Relaxed structures from a DFT study of these cases:
- WCl5 adsorbed on a full inhibitor layer of (dimethylamino)trimethylsilane (bound by SiMe3(NMe2) + H* → SiC3H9* + C2H7N; 2.7 per nm²) on amorphous Al2O3 with 7.2 OH per nm²
- the reaction O-[C3H9Si]* + WCl5 → O-WCl4* + [C3H9Si]Cl at a full inhibitor layer of (dimethylamino)trimethylsilane (bound by SiMe3(NMe2) + H* → SiC3H9* + C2H7N; 2.7 per nm²) on amorphous Al2O3 with 7.2 OH per nm²
- the reaction O-H* + WCl5 → O-WCl4* + HCl at a full inhibitor layer of (dimethylamino)trimethylsilane (bound by SiMe3(NMe2) + H* → SiC3H9* + C2H7N; 2.7 per nm²) on amorphous Al2O3 with 7.2 OH per nm²
- WCl5 adsorbed on a full inhibitor layer of (dimethylamino)trimethylsilane (bound by SiMe3(NMe2) + H* → SiC3H9* + C2H7N; 2.7 per nm²), less one molecule per cell, on amorphous Al2O3 with 7.2 OH per nm²
- the reaction O-H* + WCl5 → O-WCl4* + HCl at a full inhibitor layer of (dimethylamino)trimethylsilane (bound by SiMe3(NMe2) + H* → SiC3H9* + C2H7N; 2.7 per nm²), less one molecule per cell, on amorphous Al2O3 with 7.2 OH per nm²
- the reaction O-[C3H9Si]* + WCl5 → O-WCl4* + [C3H9Si]Cl at a full inhibitor layer of (dimethylamino)trimethylsilane (bound by SiMe3(NMe2) + H* → SiC3H9* + C2H7N; 2.7 per nm²), less one molecule per cell, on amorphous Al2O3 with 7.2 OH per nm²

They can include metastable forms and reference structures, such as a clean host or a free molecule. Learned potentials proposed many of the starting structures, and made any amorphous part.

A slab (Al36C9Cl5H38O61Si3W, net moment 1 μB), relaxed in r2SCAN+rVV10 with the first 52 atoms held:
153
Lattice="10.3634 0 0 -0.0736 10.699 0 0 0 30" pbc="T T F"
H 0.559 4.656 6
H 9.607 0.713 6.199
H 5.632 10.403 6.731
O 0.467 5.129 6.829
O 9.748 10.666 6.761
H 9.216 6.821 7.071
O 5.081 10.394 7.52
H 5.85 3.325 7.611
H 1.074 0.032 7.696
O 8.667 6.339 7.703
O 9.895 2.857 7.856
O 7.309 9.059 7.923
O 7.394 1.112 8.008
O 5.21 2.731 8.013
O 2.407 3.369 8.13
Al 9.449 4.684 8.081
Al 1.776 5.05 8.104
O 2.843 6.349 8.106
Al 8.641 10.293 8.097
O 1.708 0.529 8.281
Al 1.059 2.227 8.485
Al 5.694 1.061 8.626
O 7.882 4.029 8.639
O 9.609 8.793 8.656
Al 8.473 2.212 8.85
Al 5.698 9.097 8.78
Al 8.071 7.672 8.858
O 3.776 9.044 9.201
Al 3.864 3.176 9.336
O 0.419 4.942 9.326
O 9.387 0.712 9.424
Al 3.141 7.388 9.432
O 4.031 1.361 9.509
O 6.329 7.542 9.528
Al 2.936 10.63 9.5
O 5.972 10.427 9.972
Al 6.879 4.149 10.114
O 0.801 2.328 10.245
O 5.134 4.168 10.174
Al 10.305 8.272 10.16
O 1.593 7.613 10.329
O 9.011 7.104 10.36
O 7.605 2.534 10.503
O 2.728 4.054 10.619
Al 0.226 0.58 10.739
O 4.096 6.629 10.674
Al 0.954 4.024 10.781
O 1.936 10.629 10.955
O 7.274 5.504 11.122
Al 5.875 6.843 11.183
O 9.971 9.604 11.252
Al 4.009 4.947 11.604
Al 5.876 10.121 11.643
Al 8.889 5.927 11.7
O 10.065 4.556 11.952
Al 8.004 1.813 12.092
Al 1.998 7.282 12.086
O 9.726 1.311 12.201
O 6.37 8.454 12.193
O 4.381 10.536 12.515
O 6.873 0.547 12.588
O 2.474 5.65 12.562
O 5.239 5.97 12.612
O 0.291 7.452 12.68
Al 2.543 10.394 12.694
O 4.49 3.6 12.812
Al 10.095 9.151 12.901
O 2.752 8.531 13.084
O 7.599 3.111 13.176
O 2.299 1.439 13.303
O 8.63 5.946 13.504
O 0.887 10.241 13.532
Al 0.372 1.229 13.717
Al 3.502 2.549 13.8
Al 6.011 3.336 13.814
Al 9.71 4.359 13.823
Al 7.079 8.523 13.869
Al 5.359 0.23 14.049
O 8.827 8.625 13.966
Al 2.262 5.394 14.298
Al 5.15 6.147 14.314
O 0.216 2.895 14.355
Al 9.967 7.062 14.448
O 5.051 1.907 14.503
O 0.56 5.532 14.536
H 1.616 3.341 14.844
O 2.577 3.712 14.804
O 6.504 7.156 14.79
O 6.619 9.989 14.804
O 9.415 0.853 14.939
O 6.044 4.726 14.922
O 3.51 6.543 14.855
O 3.872 9.989 14.933
Al 2.861 8.32 14.961
Al 7.653 5.637 15.089
O 1.01 8.044 15.208
O 8.649 4.175 15.334
Al 8.028 10.678 15.7
Al 9.225 2.526 15.754
O 8.867 6.768 15.938
H 3.854 10.152 15.889
H 0.907 8.165 16.162
O 7.6 1.628 16.287
H 8.565 7.605 16.342
O 3.043 8.402 16.725
O 8.476 9.523 16.901
H 7.015 1.883 17.007
H 0.845 5.548 17.01
H 5.727 6.679 17.097
O 10.143 2.596 17.209
H 5.944 9.503 17.424
H 2.19 4.504 17.518
H 0.683 0.512 17.552
H 4.368 5.673 17.636
H 1.273 9.566 17.698
C 1.256 4.972 17.844
C 4.972 6.55 17.878
Si 3.966 8.124 18.03
H 8.47 5.198 18.073
C 5.19 9.523 18.216
C 0.601 10.297 18.15
H 4.7 10.502 18.219
Si 0.027 3.675 18.395
Si 9.215 9.701 18.37
H 9.756 7.293 18.628
Cl 5.192 2.652 18.689
H 1.496 5.666 18.651
H 5.51 6.343 18.808
C 8.77 4.495 18.854
H 8.532 1.267 18.995
H 7.975 3.752 18.961
H 1.02 10.555 19.128
C 9.194 8.034 19.203
H 5.721 9.427 19.166
H 8.176 7.651 19.318
C 8.388 0.268 19.411
H 7.316 0.081 19.478
H 2.116 7.363 19.547
H 1.688 2.322 19.607
C 2.944 8.072 19.597
H 8.832 5.052 19.792
H 2.513 9.051 19.81
C 0.745 2.801 19.887
H 9.645 8.089 20.198
H 0.082 2.023 20.268
H 8.79 0.275 20.428
H 3.574 7.797 20.447
Cl 3.719 4.736 20.638
H 0.944 3.503 20.701
Cl 3.833 0.727 20.894
W 4.712 2.775 20.978
Cl 6.895 2.796 21.433
Cl 4.239 2.902 23.227

A slab (Al36C9Cl5H38O61Si3W, net moment 1 μB), relaxed in r2SCAN+rVV10 with the first 52 atoms held:
153
Lattice="10.3634 0 0 -0.0736 10.699 0 0 0 30" pbc="T T F"
H 0.559 4.656 6
H 9.607 0.713 6.199
H 5.632 10.403 6.731
O 0.467 5.129 6.829
O 9.748 10.666 6.761
H 9.216 6.821 7.071
O 5.081 10.394 7.52
H 5.85 3.325 7.611
H 1.074 0.032 7.696
O 8.667 6.339 7.703
O 9.895 2.857 7.856
O 7.309 9.059 7.923
O 7.394 1.112 8.008
O 5.21 2.731 8.013
O 2.407 3.369 8.13
Al 9.449 4.684 8.081
Al 1.776 5.05 8.104
O 2.843 6.349 8.106
Al 8.641 10.293 8.097
O 1.708 0.529 8.281
Al 1.059 2.227 8.485
Al 5.694 1.061 8.626
O 7.882 4.029 8.639
O 9.609 8.793 8.656
Al 8.473 2.212 8.85
Al 5.698 9.097 8.78
Al 8.071 7.672 8.858
O 3.776 9.044 9.201
Al 3.864 3.176 9.336
O 0.419 4.942 9.326
O 9.387 0.712 9.424
Al 3.141 7.388 9.432
O 4.031 1.361 9.509
O 6.329 7.542 9.528
Al 2.936 10.63 9.5
O 5.972 10.427 9.972
Al 6.879 4.149 10.114
O 0.801 2.328 10.245
O 5.134 4.168 10.174
Al 10.305 8.272 10.16
O 1.593 7.613 10.329
O 9.011 7.104 10.36
O 7.605 2.534 10.503
O 2.728 4.054 10.619
Al 0.226 0.58 10.739
O 4.096 6.629 10.674
Al 0.954 4.024 10.781
O 1.936 10.629 10.955
O 7.274 5.504 11.122
Al 5.875 6.843 11.183
O 9.971 9.604 11.252
Al 4.009 4.947 11.604
Al 5.878 10.122 11.64
Al 8.892 5.923 11.706
O 10.067 4.548 11.961
Al 8.003 1.816 12.092
Al 1.994 7.288 12.082
O 9.724 1.313 12.203
O 6.368 8.452 12.186
O 4.376 10.536 12.496
O 6.87 0.555 12.581
O 2.47 5.658 12.552
O 5.237 5.968 12.613
O 0.286 7.448 12.684
Al 2.539 10.395 12.702
O 4.497 3.596 12.797
Al 10.089 9.146 12.904
O 2.749 8.53 13.085
O 7.608 3.115 13.184
O 2.284 1.445 13.285
O 8.629 5.929 13.514
O 0.879 10.239 13.541
Al 0.352 1.22 13.723
Al 3.496 2.55 13.776
Al 6.01 3.334 13.809
Al 9.699 4.343 13.838
Al 7.069 8.518 13.861
Al 5.327 0.235 14.035
O 8.818 8.621 13.969
Al 2.258 5.409 14.283
Al 5.149 6.143 14.315
O 0.208 2.877 14.392
O 5.042 1.912 14.491
O 0.556 5.526 14.543
Al 9.964 7.056 14.459
H 1.606 3.346 14.793
O 2.567 3.726 14.752
O 6.507 7.146 14.778
O 6.572 9.98 14.779
O 9.379 0.828 14.939
O 6.039 4.719 14.927
O 3.509 6.547 14.856
O 3.799 10.046 14.897
Al 2.865 8.329 14.966
Al 7.651 5.627 15.1
O 1.016 8.042 15.214
O 8.649 4.161 15.362
Al 7.968 10.672 15.69
Al 9.198 2.501 15.784
H 3.72 10.279 15.835
O 8.859 6.765 15.948
H 2.096 1.349 16.175
H 0.882 8.236 16.153
O 7.562 1.624 16.281
H 8.522 7.604 16.318
O 3.108 8.442 16.716
H 1.207 5.034 16.839
H 3.378 2.334 16.901
O 8.286 9.477 16.895
H 6.978 1.879 17.005
C 2.475 1.761 17.117
H 5.978 7.071 17.089
H 0.676 10.282 17.25
O 10.07 2.464 17.273
H 4.757 5.829 17.464
H 2.752 0.911 17.745
H 5.679 9.948 17.684
C 1.492 4.636 17.816
C 5.213 6.762 17.806
Si 1.135 2.803 17.956
H 2.544 4.871 18.005
H 0.925 8.682 17.982
Si 3.983 8.157 18.05
C 0.461 9.661 18.122
Si 8.986 9.537 18.385
C 4.987 9.674 18.487
H 0.892 5.175 18.557
Cl 7.931 4.367 18.729
H 8.964 7.088 18.748
H 4.348 10.532 18.704
Cl 5.436 2.482 18.785
H 5.72 6.567 18.754
H 8.784 1.241 18.882
H 0.976 10.111 18.973
C 8.606 7.96 19.301
C 8.465 0.31 19.357
H 2.206 6.968 19.361
H 5.589 9.486 19.38
H 7.378 0.317 19.455
C 2.935 7.758 19.549
H 7.536 7.831 19.478
C 1.115 2.409 19.784
H 2.398 8.634 19.916
H 0.942 1.353 19.994
H 2.075 2.688 20.231
H 0.336 2.984 20.294
H 9.105 7.958 20.274
H 8.895 0.284 20.363
W 6.492 3.826 20.362
H 3.591 7.42 20.356
Cl 4.484 4.761 20.742
Cl 7.461 5.452 21.665
Cl 6.904 2.186 21.776

A slab (Al36C9Cl5H38O61Si3W, net moment 1 μB), relaxed in r2SCAN+rVV10 with the first 52 atoms held:
153
Lattice="10.3634 0 0 -0.0736 10.699 0 0 0 30" pbc="T T F"
H 0.559 4.656 6
H 9.607 0.713 6.199
H 5.632 10.403 6.731
O 0.467 5.129 6.829
O 9.748 10.666 6.761
H 9.216 6.821 7.071
O 5.081 10.394 7.52
H 5.85 3.325 7.611
H 1.074 0.032 7.696
O 8.667 6.339 7.703
O 9.895 2.857 7.856
O 7.309 9.059 7.923
O 7.394 1.112 8.008
O 5.21 2.731 8.013
O 2.407 3.369 8.13
Al 9.449 4.684 8.081
Al 1.776 5.05 8.104
O 2.843 6.349 8.106
Al 8.641 10.293 8.097
O 1.708 0.529 8.281
Al 1.059 2.227 8.485
Al 5.694 1.061 8.626
O 7.882 4.029 8.639
O 9.609 8.793 8.656
Al 8.473 2.212 8.85
Al 5.698 9.097 8.78
Al 8.071 7.672 8.858
O 3.776 9.044 9.201
Al 3.864 3.176 9.336
O 0.419 4.942 9.326
O 9.387 0.712 9.424
Al 3.141 7.388 9.432
O 4.031 1.361 9.509
O 6.329 7.542 9.528
Al 2.936 10.63 9.5
O 5.972 10.427 9.972
Al 6.879 4.149 10.114
O 0.801 2.328 10.245
O 5.134 4.168 10.174
Al 10.305 8.272 10.16
O 1.593 7.613 10.329
O 9.011 7.104 10.36
O 7.605 2.534 10.503
O 2.728 4.054 10.619
Al 0.226 0.58 10.739
O 4.096 6.629 10.674
Al 0.954 4.024 10.781
O 1.936 10.629 10.955
O 7.274 5.504 11.122
Al 5.875 6.843 11.183
O 9.971 9.604 11.252
Al 4.009 4.947 11.604
Al 5.878 10.122 11.64
Al 8.891 5.923 11.705
O 10.066 4.548 11.96
Al 8.003 1.816 12.092
Al 1.995 7.289 12.083
O 9.724 1.313 12.204
O 6.369 8.452 12.185
O 4.376 10.537 12.496
O 6.869 0.556 12.581
O 2.471 5.658 12.553
O 5.238 5.968 12.613
O 0.287 7.449 12.685
Al 2.54 10.395 12.702
O 4.499 3.596 12.797
Al 10.089 9.147 12.903
O 2.75 8.53 13.086
O 7.61 3.116 13.184
O 2.284 1.445 13.285
O 8.629 5.93 13.514
O 0.879 10.238 13.542
Al 0.352 1.22 13.724
Al 3.496 2.55 13.775
Al 6.011 3.334 13.809
Al 9.698 4.343 13.837
Al 7.07 8.518 13.86
Al 5.328 0.235 14.035
O 8.819 8.621 13.97
Al 2.258 5.41 14.284
Al 5.149 6.143 14.315
O 0.207 2.877 14.391
O 5.042 1.912 14.492
O 0.556 5.525 14.542
Al 9.965 7.056 14.458
H 1.607 3.346 14.793
O 2.568 3.726 14.751
O 6.508 7.147 14.778
O 6.572 9.98 14.779
O 9.381 0.827 14.942
O 6.04 4.719 14.927
O 3.51 6.546 14.856
O 3.799 10.046 14.899
Al 2.866 8.329 14.968
Al 7.652 5.628 15.101
O 1.019 8.038 15.216
O 8.648 4.162 15.361
Al 7.968 10.673 15.69
Al 9.198 2.502 15.784
H 3.716 10.287 15.835
O 8.86 6.766 15.947
H 2.08 1.341 16.143
H 0.894 8.208 16.16
O 7.562 1.626 16.279
H 8.524 7.606 16.318
O 3.105 8.433 16.719
H 1.163 5.032 16.839
H 3.381 2.291 16.882
O 8.281 9.479 16.899
H 6.976 1.885 16.999
C 2.465 1.736 17.09
H 6.005 7.114 17.091
O 10.071 2.469 17.272
H 0.683 10.259 17.264
H 4.803 5.856 17.473
H 2.721 0.873 17.709
H 5.645 10.002 17.666
C 1.518 4.627 17.789
C 5.246 6.798 17.81
Si 1.148 2.796 17.939
H 2.583 4.851 17.899
Si 3.992 8.172 18.05
H 0.899 8.653 17.993
C 0.453 9.641 18.135
Si 8.976 9.544 18.391
C 4.965 9.713 18.474
H 0.981 5.167 18.576
Cl 7.92 4.378 18.717
H 4.305 10.556 18.691
Cl 5.43 2.49 18.754
H 5.757 6.615 18.759
H 8.884 7.097 18.763
H 8.803 1.256 18.882
H 0.972 10.079 18.989
C 8.576 7.983 19.323
H 7.377 0.35 19.433
C 8.465 0.329 19.351
H 2.287 6.92 19.393
H 5.577 9.545 19.365
H 7.51 7.892 19.541
C 2.965 7.76 19.558
C 1.141 2.398 19.766
H 2.374 8.61 19.899
H 0.924 1.348 19.969
H 2.117 2.63 20.201
H 0.394 3.001 20.29
W 6.457 3.851 20.336
H 9.111 7.968 20.277
H 8.879 0.296 20.364
H 3.639 7.486 20.374
Cl 4.427 4.748 20.699
Cl 7.38 5.515 21.622
Cl 6.899 2.232 21.761

A slab (Al36C9H38O61Si3), relaxed in r2SCAN+rVV10 with the first 52 atoms held:
147
Lattice="10.3634 0 0 -0.0736 10.699 0 0 0 27.5" pbc="T T F"
H 0.559 4.656 6
H 9.607 0.713 6.199
H 5.632 10.403 6.731
O 0.467 5.129 6.829
O 9.748 10.666 6.761
H 9.216 6.821 7.071
O 5.081 10.394 7.52
H 5.85 3.325 7.611
H 1.074 0.032 7.696
O 8.667 6.339 7.703
O 9.895 2.857 7.856
O 7.309 9.059 7.923
O 7.394 1.112 8.008
O 5.21 2.731 8.013
O 2.407 3.369 8.13
Al 9.449 4.684 8.081
Al 1.776 5.05 8.104
O 2.843 6.349 8.106
Al 8.641 10.293 8.097
O 1.708 0.529 8.281
Al 1.059 2.227 8.485
Al 5.694 1.061 8.626
O 7.882 4.029 8.639
O 9.609 8.793 8.656
Al 8.473 2.212 8.85
Al 5.698 9.097 8.78
Al 8.071 7.672 8.858
O 3.776 9.044 9.201
Al 3.864 3.176 9.336
O 0.419 4.942 9.326
O 9.387 0.712 9.424
Al 3.141 7.388 9.432
O 4.031 1.361 9.509
O 6.329 7.542 9.528
Al 2.936 10.63 9.5
O 5.972 10.427 9.972
Al 6.879 4.149 10.114
O 0.801 2.328 10.245
O 5.134 4.168 10.174
Al 10.305 8.272 10.16
O 1.593 7.613 10.329
O 9.011 7.104 10.36
O 7.605 2.534 10.503
O 2.728 4.054 10.619
Al 0.226 0.58 10.739
O 4.096 6.629 10.674
Al 0.954 4.024 10.781
O 1.936 10.629 10.955
O 7.274 5.504 11.122
Al 5.875 6.843 11.183
O 9.971 9.604 11.252
Al 4.009 4.947 11.604
Al 5.878 10.122 11.643
Al 8.89 5.927 11.704
O 10.063 4.552 11.953
Al 8.007 1.816 12.091
Al 1.993 7.283 12.084
O 9.728 1.311 12.202
O 6.371 8.454 12.194
O 4.379 10.533 12.512
O 6.87 0.557 12.582
O 2.472 5.652 12.555
O 5.238 5.97 12.615
O 0.283 7.446 12.679
Al 2.541 10.389 12.694
O 4.499 3.595 12.8
Al 10.089 9.145 12.902
O 2.747 8.529 13.086
O 7.611 3.118 13.178
O 2.299 1.433 13.301
O 8.625 5.933 13.511
O 0.884 10.235 13.531
Al 0.37 1.221 13.717
Al 3.504 2.548 13.783
Al 6.016 3.335 13.808
Al 9.699 4.346 13.825
Al 7.072 8.519 13.874
Al 5.346 0.23 14.048
O 8.821 8.62 13.969
Al 2.255 5.398 14.287
Al 5.149 6.145 14.319
O 0.226 2.889 14.357
O 5.051 1.909 14.5
O 0.554 5.523 14.535
Al 9.963 7.052 14.455
H 1.6 3.337 14.792
O 2.57 3.713 14.772
O 6.501 7.152 14.798
O 6.61 9.995 14.793
O 9.415 0.846 14.94
O 6.045 4.72 14.923
O 3.505 6.542 14.857
O 3.859 9.995 14.932
Al 2.853 8.321 14.966
Al 7.656 5.626 15.099
O 1.005 8.037 15.207
O 8.658 4.16 15.355
Al 8.021 10.675 15.693
Al 9.262 2.52 15.784
O 8.86 6.764 15.945
H 3.832 10.161 15.887
H 0.906 8.148 16.163
O 7.63 1.628 16.313
H 8.542 7.603 16.331
O 3.028 8.422 16.729
O 8.381 9.493 16.896
H 7.065 1.865 17.05
H 2.983 2.4 16.997
H 1.865 5.193 17.018
O 10.222 2.523 17.21
H 5.724 6.699 17.178
H 4.31 5.691 17.546
H 0.626 0.176 17.617
H 0.238 5.509 17.619
H 5.854 9.561 17.55
C 1.185 5.017 17.855
C 4.908 6.539 17.889
H 1.058 9.207 17.923
C 2.622 2.351 18.029
Si 3.899 8.111 18.064
Si 0.95 3.191 18.204
H 2.58 1.303 18.33
C 5.093 9.525 18.335
C 0.438 10.024 18.294
Si 8.99 9.628 18.425
H 4.568 10.487 18.367
H 3.366 2.853 18.656
H 1.625 5.504 18.728
H 5.361 6.262 18.846
H 9.235 7.188 18.781
H 8.617 1.295 18.931
H 7.176 0.327 19.312
C 8.266 0.348 19.347
H 7.635 7.735 19.289
C 8.697 7.997 19.283
H 5.615 9.413 19.288
H 0.848 10.317 19.264
H 1.861 7.523 19.408
C 2.832 7.982 19.6
C 0.388 3.012 19.979
H 2.648 8.966 20.035
H 9.779 3.486 20.137
H 0.296 1.964 20.27
H 9.04 8.027 20.32
H 8.562 0.33 20.399
H 3.341 7.379 20.356
H 1.102 3.485 20.659

A slab (Al36C9H38O61Si3), relaxed in r2SCAN+rVV10 with the first 52 atoms held:
147
Lattice="10.3634 0 0 -0.0736 10.699 0 0 0 27.5" pbc="T T F"
H 0.559 4.656 6
H 9.607 0.713 6.199
H 5.632 10.403 6.731
O 0.467 5.129 6.829
O 9.748 10.666 6.761
H 9.216 6.821 7.071
O 5.081 10.394 7.52
H 5.85 3.325 7.611
H 1.074 0.032 7.696
O 8.667 6.339 7.703
O 9.895 2.857 7.856
O 7.309 9.059 7.923
O 7.394 1.112 8.008
O 5.21 2.731 8.013
O 2.407 3.369 8.13
Al 9.449 4.684 8.081
Al 1.776 5.05 8.104
O 2.843 6.349 8.106
Al 8.641 10.293 8.097
O 1.708 0.529 8.281
Al 1.059 2.227 8.485
Al 5.694 1.061 8.626
O 7.882 4.029 8.639
O 9.609 8.793 8.656
Al 8.473 2.212 8.85
Al 5.698 9.097 8.78
Al 8.071 7.672 8.858
O 3.776 9.044 9.201
Al 3.864 3.176 9.336
O 0.419 4.942 9.326
O 9.387 0.712 9.424
Al 3.141 7.388 9.432
O 4.031 1.361 9.509
O 6.329 7.542 9.528
Al 2.936 10.63 9.5
O 5.972 10.427 9.972
Al 6.879 4.149 10.114
O 0.801 2.328 10.245
O 5.134 4.168 10.174
Al 10.305 8.272 10.16
O 1.593 7.613 10.329
O 9.011 7.104 10.36
O 7.605 2.534 10.503
O 2.728 4.054 10.619
Al 0.226 0.58 10.739
O 4.096 6.629 10.674
Al 0.954 4.024 10.781
O 1.936 10.629 10.955
O 7.274 5.504 11.122
Al 5.875 6.843 11.183
O 9.971 9.604 11.252
Al 4.009 4.947 11.604
Al 5.877 10.123 11.642
Al 8.89 5.926 11.704
O 10.065 4.553 11.954
Al 8.006 1.816 12.092
Al 1.995 7.283 12.086
O 9.727 1.312 12.201
O 6.371 8.454 12.19
O 4.378 10.533 12.511
O 6.87 0.557 12.582
O 2.472 5.652 12.559
O 5.238 5.969 12.613
O 0.286 7.448 12.682
Al 2.541 10.389 12.696
O 4.497 3.596 12.803
Al 10.091 9.146 12.902
O 2.748 8.529 13.089
O 7.608 3.118 13.178
O 2.298 1.435 13.301
O 8.628 5.934 13.511
O 0.884 10.237 13.531
Al 0.369 1.222 13.716
Al 3.502 2.55 13.787
Al 6.014 3.334 13.809
Al 9.703 4.35 13.828
Al 7.074 8.521 13.867
Al 5.343 0.231 14.047
O 8.822 8.623 13.969
Al 2.257 5.4 14.293
Al 5.15 6.145 14.316
O 0.224 2.889 14.358
O 5.048 1.91 14.501
O 0.556 5.526 14.54
Al 9.966 7.057 14.457
H 1.599 3.339 14.797
O 2.568 3.715 14.777
O 6.504 7.152 14.786
O 6.606 9.993 14.789
O 9.407 0.845 14.932
O 6.045 4.721 14.923
O 3.509 6.541 14.858
O 3.855 10 14.933
Al 2.857 8.321 14.973
Al 7.656 5.627 15.097
O 1.008 8.042 15.216
O 8.66 4.162 15.357
Al 8.016 10.676 15.688
Al 9.255 2.516 15.779
O 8.857 6.767 15.942
H 3.831 10.174 15.886
H 0.899 8.178 16.168
O 7.62 1.628 16.303
H 8.54 7.606 16.33
O 3.05 8.409 16.734
O 8.373 9.497 16.896
H 2.988 2.52 16.975
H 7.071 1.858 17.054
H 5.879 6.872 17.124
O 10.207 2.497 17.209
H 1.961 5.314 17.329
H 0.195 5.387 17.265
H 4.524 5.784 17.494
H 5.815 9.746 17.47
H 0.643 10.667 17.567
C 5.083 6.658 17.842
C 1.043 5.043 17.861
C 2.614 2.412 17.996
Si 3.983 8.166 18.041
H 1.001 9.006 18.079
H 2.584 1.349 18.245
Si 0.92 3.197 18.201
C 5.077 9.667 18.274
C 0.436 9.906 18.325
H 4.487 10.589 18.311
Si 8.96 9.639 18.433
H 3.336 2.894 18.662
H 1.041 5.602 18.8
H 5.558 6.393 18.79
H 8.946 7.189 18.781
H 8.712 1.338 18.866
H 7.209 0.462 19.23
H 5.631 9.601 19.213
C 8.297 0.424 19.297
C 8.568 8.053 19.334
H 0.833 10.276 19.275
H 2.209 7.215 19.524
H 7.491 7.919 19.467
C 3.003 7.956 19.619
H 2.553 8.893 19.947
C 0.399 2.947 19.98
H 9.743 3.303 20.154
H 0.432 1.892 20.263
H 9.031 8.037 20.324
H 8.559 0.419 20.358
H 3.679 7.619 20.41
H 1.061 3.494 20.656

A slab (Al36C9Cl5H38O61Si3W, net moment 1 μB), relaxed in r2SCAN+rVV10 with the first 52 atoms held:
153
Lattice="10.3634 0 0 -0.0736 10.699 0 0 0 30" pbc="T T F"
H 0.559 4.656 6
H 9.607 0.713 6.199
H 5.632 10.403 6.731
O 0.467 5.129 6.829
O 9.748 10.666 6.761
H 9.216 6.821 7.071
O 5.081 10.394 7.52
H 5.85 3.325 7.611
H 1.074 0.032 7.696
O 8.667 6.339 7.703
O 9.895 2.857 7.856
O 7.309 9.059 7.923
O 7.394 1.112 8.008
O 5.21 2.731 8.013
O 2.407 3.369 8.13
Al 9.449 4.684 8.081
Al 1.776 5.05 8.104
O 2.843 6.349 8.106
Al 8.641 10.293 8.097
O 1.708 0.529 8.281
Al 1.059 2.227 8.485
Al 5.694 1.061 8.626
O 7.882 4.029 8.639
O 9.609 8.793 8.656
Al 8.473 2.212 8.85
Al 5.698 9.097 8.78
Al 8.071 7.672 8.858
O 3.776 9.044 9.201
Al 3.864 3.176 9.336
O 0.419 4.942 9.326
O 9.387 0.712 9.424
Al 3.141 7.388 9.432
O 4.031 1.361 9.509
O 6.329 7.542 9.528
Al 2.936 10.63 9.5
O 5.972 10.427 9.972
Al 6.879 4.149 10.114
O 0.801 2.328 10.245
O 5.134 4.168 10.174
Al 10.305 8.272 10.16
O 1.593 7.613 10.329
O 9.011 7.104 10.36
O 7.605 2.534 10.503
O 2.728 4.054 10.619
Al 0.226 0.58 10.739
O 4.096 6.629 10.674
Al 0.954 4.024 10.781
O 1.936 10.629 10.955
O 7.274 5.504 11.122
Al 5.875 6.843 11.183
O 9.971 9.604 11.252
Al 4.009 4.947 11.604
Al 8.883 5.914 11.693
Al 5.892 10.146 11.657
O 10.047 4.52 11.932
Al 8.029 1.812 12.08
Al 2.003 7.312 12.091
O 9.753 1.314 12.235
O 6.368 8.439 12.159
O 2.488 5.683 12.546
O 6.954 0.526 12.564
O 5.23 5.976 12.615
O 4.407 10.525 12.574
O 0.271 7.489 12.689
Al 2.546 10.394 12.715
O 4.541 3.568 12.75
Al 10.101 9.173 12.908
O 2.722 8.559 13.113
O 7.671 3.127 13.166
O 2.306 1.432 13.29
O 8.653 5.99 13.47
O 0.854 10.264 13.607
Al 3.554 2.523 13.739
Al 0.365 1.247 13.759
Al 6.053 3.332 13.776
Al 9.64 4.311 13.783
Al 7.024 8.443 13.819
O 8.764 8.887 14.018
Al 5.326 0.175 14.159
Al 2.297 5.405 14.276
Al 5.17 6.12 14.323
O 0.587 5.441 14.445
Al 10.023 6.938 14.398
O 5.096 1.893 14.465
O 0.218 2.866 14.457
O 2.629 3.717 14.687
H 1.68 3.349 14.777
O 6.524 7.115 14.803
O 6.612 9.914 14.788
O 6.03 4.684 14.898
O 3.527 6.564 14.875
O 3.831 9.962 15.012
O 9.294 0.908 15.113
Al 2.827 8.317 15.054
O 0.984 7.985 15.171
O 8.682 4.174 15.303
Al 7.617 5.604 15.371
Al 8.316 10.139 15.395
O 8.956 6.793 15.827
Al 9.266 2.596 15.873
H 3.779 10.216 15.949
H 1.871 1.456 16.025
H 0.877 8.034 16.135
H 8.719 7.605 16.323
H 1.048 5.09 16.578
H 3.296 2.238 16.726
O 2.797 8.431 16.836
H 5.763 8.653 16.826
O 8.567 9.243 16.832
C 2.32 1.805 16.959
O 7.746 2.355 16.993
H 2.741 4.943 17.143
H 5.372 6.977 17.15
C 1.693 4.798 17.408
Cl 5.601 0.38 17.485
O 10.041 2.853 17.492
H 2.483 0.919 17.569
C 5.411 7.972 17.597
Cl 7.206 5.319 17.657
H 1.024 10.045 17.8
Si 1.294 3.062 17.917
H 0.74 7.462 17.903
H 10.305 0.66 18.087
H 5.488 1.541 18.069
H 1.46 5.47 18.229
Si 3.681 8.234 18.21
H 9.601 6.602 18.287
Si 9.252 9.093 18.345
H 6.155 7.93 18.386
C 0.204 10.389 18.437
C 10.186 7.494 18.494
W 8.031 3.139 18.558
H 3.731 5.789 18.883
H 3.244 10.614 19.044
C 3.413 6.738 19.312
Cl 5.874 3.144 19.438
C 3.408 9.619 19.448
H 0.6 10.511 19.445
H 0.14 7.431 19.541
H 7.126 9.677 19.575
C 1.673 2.787 19.714
H 2.406 6.629 19.715
C 7.987 9.025 19.712
H 2.74 2.558 19.799
H 7.639 7.995 19.824
Cl 8.504 1.428 19.988
Cl 9.218 4.549 19.966
H 1.12 1.948 20.137
H 2.557 9.369 20.086
H 4.288 9.673 20.097
H 4.072 6.931 20.167
H 1.471 3.667 20.322
H 8.47 9.303 20.653
